Relaxed surfaces of Zn5Ga4In4S17 (I-4)

Miller indices refer to the conventional cell with roughly a = 15.7 Å, c = 5.3 Å. A slab's termination, or an adsorbate's site, needn't be the most stable one. Unless it was free, the lattice is the bulk crystal's, which may come from another functional.

A (100) slab (8 Ga, 8 In, 34 S and 10 Zn atoms), relaxed in r2SCAN+rVV10:
60
Lattice="5.4222 0 0 0 15.5748 0 0 0 29.9694" pbc="T T F"
S 0.288 0.995 7.129
S 0.258 4.944 7.793
S 2.601 10.224 7.87
Zn 1.013 2.886 8.052
S 2.763 13.96 8.445
In 4 0.511 8.683
Zn 3.791 11.869 8.701
Ga 1.082 6.265 9.257
S 5.335 8.181 9.284
S 2.853 2.559 9.492
Ga 1.407 9.896 9.682
S 5.399 11.662 10.269
In 1.429 13.614 10.484
S 2.724 5.895 10.75
S 5.402 0.07 10.967
Zn 4.051 7.832 11.212
In 1.497 2.098 11.47
S 2.704 9.675 11.585
S 5.354 3.928 11.961
S 2.76 13.127 12.485
Ga 1.381 5.605 12.616
S 5.42 7.368 13.074
In 4.039 15.11 13.084
Ga 1.354 9.214 13.363
S 2.677 1.516 13.515
S 0.015 10.981 13.764
Zn 4.104 3.365 13.891
S 2.735 5.163 14.356
Zn 1.37 12.73 14.378
S 0.14 14.668 14.923
S 2.851 8.694 15.046
S 0.024 2.625 15.614
Zn 4.082 10.632 15.591
Zn 1.393 4.422 16.079
S 2.726 12.381 16.206
S 5.388 6.271 16.454
Ga 4.065 14.149 16.606
S 2.709 0.419 16.896
In 1.327 8.252 16.885
Ga 4.092 2.182 17.353
S 0.049 10.235 17.484
S 2.643 3.859 18.008
S 5.415 13.687 18.385
In 4.208 5.69 18.499
Zn 1.34 15.53 18.758
S 2.691 7.718 19.002
S 0.013 1.893 19.22
In 4.14 9.748 19.485
S 2.688 11.7 19.7
Ga 4.118 13.467 20.288
S 0.141 5.228 20.478
Ga 3.794 1.522 20.712
S 2.624 15.181 20.686
In 1.289 7.277 21.287
Zn 1.08 11.493 21.268
S 0.052 9.403 21.524
Zn 3.724 4.902 21.918
S 5.312 13.138 22.099
S 2.969 2.843 22.176
S 2.999 6.792 22.841

A (100) slab (8 Ga, 8 In, 34 S and 10 Zn atoms), relaxed in r2SCAN+rVV10 with the first 27 atoms held:
60
Lattice="5.4222 0 0 0 15.5748 0 0 0 29.7547" pbc="T T F"
Zn 1.356 0 11.575
S 2.711 7.787 11.575
S 0.012 1.898 11.959
In 4.142 9.898 12.032
S 2.582 11.708 12.495
Ga 4.064 13.408 13.017
S 0.08 5.294 13.095
S 2.699 15.19 13.473
Ga 4.069 1.442 13.742
In 1.28 7.33 13.686
S 5.342 9.307 14.068
S 2.743 3.222 14.179
Zn 1.356 11.17 14.429
S 5.391 12.971 14.797
Zn 4.066 4.933 14.957
S 0.129 0.92 15.441
S 2.84 6.867 15.496
Zn 1.355 2.854 15.98
S 2.679 10.392 16.14
Zn 4.067 12.192 16.508
S 0.032 4.565 16.758
S 2.631 14.055 16.869
Ga 1.358 6.345 17.195
In 3.991 0.457 17.251
S 5.41 8.172 17.464
S 2.791 2.493 17.842
Ga 1.353 9.954 17.92
S 5.072 14.493 7.361
S 2.79 8.681 7.523
Zn 1.292 13.352 8.004
S 5.297 2.491 8.255
Zn 3.675 10.378 8.575
S 5.404 6.145 9.024
Zn 1.067 4.075 9.169
S 2.77 12.353 9.187
In 1.316 8.172 9.317
Ga 4.127 14.23 9.374
S 2.642 0.365 9.664
S 0.07 10.222 10.005
Ga 4.113 2.096 10.06
S 2.669 3.83 10.729
In 4.152 5.723 11.105
S 0.016 13.691 11.187
S 5.3 11.647 18.44
In 1.41 13.51 18.947
S 2.68 5.924 19.01
Zn 4.083 7.716 19.331
S 5.363 15.558 19.393
S 2.858 9.711 19.645
In 1.405 2.047 19.835
S 5.396 4.028 20.329
Ga 1.39 5.773 20.938
Ga 1.19 9.527 21.085
S 2.31 12.765 21.162
S 5.396 7.669 21.328
S 2.734 1.597 21.844
Zn 3.656 3.691 21.792
S 0.828 11.552 21.978
In 4.433 15.051 22.173
S 2.712 5.501 22.66

A (101) slab (8 Ga, 8 In, 34 S and 10 Zn atoms), relaxed in r2SCAN+rVV10 with the first 23 atoms held:
60
Lattice="11.3418 0 0 0.6481 11.3233 0 0 0 25.2304" pbc="T T F"
S 9.254 0.118 10.651
Ga 6.47 9.091 10.738
Ga 9.444 6.936 10.981
S 1.945 9.119 11.122
Zn 1.335 5.187 11.378
S 5.073 7.401 11.432
S 8.207 5.14 11.684
Zn 7.383 0.914 11.888
S 11.302 3.392 12.122
In 11.197 9.945 12.061
S 3.423 1.142 12.291
S 7.075 10.264 12.576
Zn 6.319 5.968 12.827
S 9.899 8.082 12.94
S 1.987 6.309 13.281
In 1.477 2.024 13.449
S 4.959 4.154 13.471
S 8.049 2.283 13.682
Zn 5.254 11.021 13.765
S 0 0 14.107
Zn 11.303 6.749 14.275
S 4.003 9.099 14.288
Ga 3.193 4.998 14.677
S 4.592 2.137 7.029
S 3.249 7.265 8.005
S 6.155 5.141 8.316
S 9.283 3.366 8.5
In 3.006 2.911 8.58
Zn 7.362 6.853 8.661
Zn 5.488 1.095 8.799
S 1.256 1.176 8.869
S 5.307 10.286 9.138
Zn 1.599 7.66 9.411
Ga 4.403 6.203 9.543
S 8.414 8.5 9.549
Ga 7.58 3.91 9.804
S 11.251 6.216 9.796
In 10.603 2.14 10.123
In 3.289 11.051 10.437
S 3.299 4.398 10.453
S 6.184 2.308 10.557
Ga 6.135 2.8 14.831
S 7.015 7.036 14.804
S 9.99 4.983 14.922
In 1.875 9.518 15.222
S 2.092 3.171 15.506
S 4.8 1.098 15.561
S 8.612 10.601 15.876
In 8.817 1.675 16.013
Ga 5.087 7.737 15.988
Zn 11.284 3.634 16.156
Ga 8.133 5.507 16.178
S 11.775 7.945 16.316
S 3.7 6.095 16.543
Zn 6.439 10.664 16.585
S 7.085 3.541 16.776
In 9.362 8.514 16.777
S 10.713 1.891 17.391
S 5.499 9.056 17.711
S 8.636 6.654 18.044

A (321) slab (16 Ga, 16 In, 68 S and 20 Zn atoms), relaxed in r2SCAN+rVV10 with the first 46 atoms held:
120
Lattice="11.3418 0 0 -3.2403 17.1622 0 0 0 27.7739" pbc="T T F"
S 0.144 16.165 11.572
Zn 2.014 14.702 11.733
S 5.975 14.241 11.757
In 7.92 12.81 12.03
S 7.368 10.442 12.145
Ga 3.228 11.136 12.114
S 2.487 8.963 12.228
S 1.349 12.486 12.158
Zn 9.359 9.216 12.406
Zn -0.609 5.927 12.513
Zn 4.375 7.572 12.459
S 8.707 7.013 12.562
S 10.045 3.654 12.661
S 3.657 5.339 12.696
Ga 5.52 4.011 12.807
S 4.915 1.843 13.038
In 0.793 2.445 12.982
Zn 6.735 0.441 13.185
S 0 0 13.304
S 3.172 15.367 13.609
In -1.135 15.679 13.587
S -1.905 13.389 13.847
S 4.439 11.841 13.927
S -0.59 10.102 14.006
Ga 1.25 8.792 14.149
Ga 6.205 10.386 14.145
S 0.795 6.528 14.302
S 5.621 8.181 14.365
In 8.624 3.39 14.616
S 6.691 4.868 14.61
S 2.088 3.04 14.95
S 7.919 1.117 15.135
Zn 3.958 1.578 15.111
In 6.624 16.848 15.409
S 6.072 14.48 15.523
Ga 1.932 15.174 15.493
S 0.053 16.524 15.537
S 1.191 13.001 15.606
Zn 3.079 11.61 15.838
Zn 8.063 13.254 15.784
Zn 9.436 9.965 15.891
S 7.411 11.051 15.941
S 8.748 7.692 16.04
S 2.361 9.377 16.074
Ga 4.224 8.049 16.186
In -0.503 6.483 16.361
S 2.196 2.17 7.162
S 6.934 3.853 7.186
S 8.014 10.095 7.199
S 0.154 15.65 7.538
S 8.217 0.182 7.685
S 3.188 8.419 7.709
Ga 8.345 2.369 7.833
S 6.041 13.887 7.838
Ga 3.558 0.665 7.854
S 1.284 11.693 7.898
In 7.603 12.227 8.147
Zn 3.005 10.457 8.618
S 10.229 3.072 8.849
S 3.738 4.951 8.848
S 8.597 6.488 8.761
Zn 0.829 1.843 8.921
In 9.175 8.865 8.856
Zn 5.645 3.544 9.006
Ga 4.264 7.128 9.008
Zn -0.91 5.212 9.339
S -3.163 16.786 9.251
Ga 3.601 17.089 9.426
S 5.012 1.318 9.457
In -1.126 15.451 9.561
Zn 4.806 13.55 9.731
S 2.975 14.931 9.68
S -1.951 13.015 9.916
In 0.324 11.723 10.04
S 4.45 11.28 10.221
S -0.583 9.42 10.536
S 0.718 6.126 10.603
S 5.74 7.86 10.557
Ga 2.518 4.717 10.769
Ga 7.461 6.334 10.793
S 2.057 2.493 10.918
S 6.891 4.155 10.994
In 6.687 16.495 11.128
S 8.009 0.816 11.275
S 3.627 5.874 16.444
Zn 5.48 4.505 16.589
S 9.983 4.067 16.752
S 5.181 2.218 16.968
In 0.735 2.66 16.954
S 0.005 0.315 17.307
S 3.182 15.921 17.266
Ga -0.108 12.831 17.496
S -1.947 14.149 17.454
Ga 4.893 14.412 17.496
S -0.511 10.573 17.719
S 4.369 12.194 17.723
S 5.363 8.913 18
In 7.31 7.401 18.053
S 0.838 7.127 18.29
Ga 3.685 1.826 18.54
S 6.658 5.103 18.555
Zn 2.877 5.652 18.621
Zn 9.596 0.12 18.782
Zn 1.549 15.672 18.825
S 2.056 3.355 18.913
In 8.596 3.649 19.062
Zn 7.928 13.689 19.119
Ga 2.734 11.922 19.23
S 6.078 15.046 19.316
In 9.149 10.489 19.449
S 1.064 13.457 19.412
S 7.975 1.393 19.464
S 3.444 0.018 19.696
Zn 3.797 8.443 19.72
In -0.786 6.548 19.936
S 8.639 8.155 20.128
S 2.509 10.18 20.417
S 3.498 6.455 20.573
S 7.876 12.05 20.604
S 10.098 4.433 20.828

A (211) slab (12 Ga, 12 In, 51 S and 15 Zn atoms), relaxed in r2SCAN+rVV10 with the first 32 atoms held:
90
Lattice="11.3418 0 0 -1.9442 13.5521 0 0 0 27.061" pbc="T T F"
S 6.691 4.389 11.334
S 0.795 6.073 11.449
S 5.621 7.658 11.922
Ga 1.25 8.304 11.865
S -0.59 9.608 12.053
Ga 6.205 9.848 12.259
S 4.439 11.312 12.41
S 9.437 12.831 12.718
S 5.116 1.253 12.982
In 0.809 1.561 13.038
S 10.046 3.068 13.133
Zn 5.439 3.524 13.129
S 3.619 4.919 13.335
In -0.503 5.517 13.431
S 8.748 6.767 13.422
Ga 4.224 7.076 13.652
Zn 9.436 9.005 13.845
S 2.361 8.391 13.876
S 7.411 10.045 14.164
Zn 3.079 10.611 14.203
S 1.191 12.016 14.326
Zn 8.063 12.217 14.561
S 6.072 13.47 14.614
Ga 3.876 0.597 14.758
S 1.997 1.894 15.137
In 8.568 2.239 15.094
S 6.623 3.693 15.186
In 7.328 6.024 15.249
Zn 2.662 4.146 15.277
S 0.792 5.602 15.486
S 5.395 7.457 15.612
S -0.501 9.141 15.727
S 2.157 3.01 7.191
S 0.877 6.68 7.729
S 6.985 4.534 7.769
Ga 2.221 5.039 8.031
S 5.757 8.204 8.143
S -0.87 9.784 8.178
Ga 7.162 6.619 8.512
S 4.381 11.718 8.625
S -1.886 13.433 8.747
S 4.925 1.786 9.063
In 0.864 2.21 9.061
S 10.216 3.675 9.074
In -0.09 11.696 9.199
Ga 5.513 3.962 9.33
Zn -0.513 5.973 9.337
Zn 6.5 0.214 9.383
S 3.709 5.296 9.728
Zn 4.374 7.571 9.794
S 8.853 6.939 9.953
S 2.47 8.937 10.055
Zn 9.404 9.162 10.092
S 7.379 10.397 10.377
Ga 3.296 11.034 10.398
In 8.629 3.056 10.746
In 8.006 12.731 10.653
S 1.433 12.387 10.918
S 8.054 0.692 11.029
Zn 3.869 1.12 10.983
S 2.058 2.559 11.234
Ga -0.073 11.353 16.078
S 4.261 10.712 16.281
S 9.486 12.759 16.356
Ga 4.864 12.892 16.486
S 5.097 0.854 16.718
S 10.046 2.325 17.109
S 3.926 4.3 17.267
In -0.562 4.649 17.255
S 8.736 6.173 17.429
Zn 4.114 6.606 17.351
S 2.321 8.011 17.558
Zn 7.856 12.053 17.672
S 7.601 9.795 17.777
In 9.816 8.675 17.903
Ga 2.828 10.212 18.019
Zn 3.454 0.154 18.126
S 0.92 11.468 18.184
Zn 8.348 1.831 18.539
S 6.047 13.128 18.467
Ga 2.429 3.47 18.653
In 7.053 5.145 18.952
Zn 1.026 7.149 19.15
In 5.71 9.156 19.092
S 2.19 1.47 19.39
S 0.755 4.837 19.377
S 5.325 6.757 19.495
S 7.142 3.037 19.936
S 3.923 10.412 19.987
S -0.709 8.179 20.063
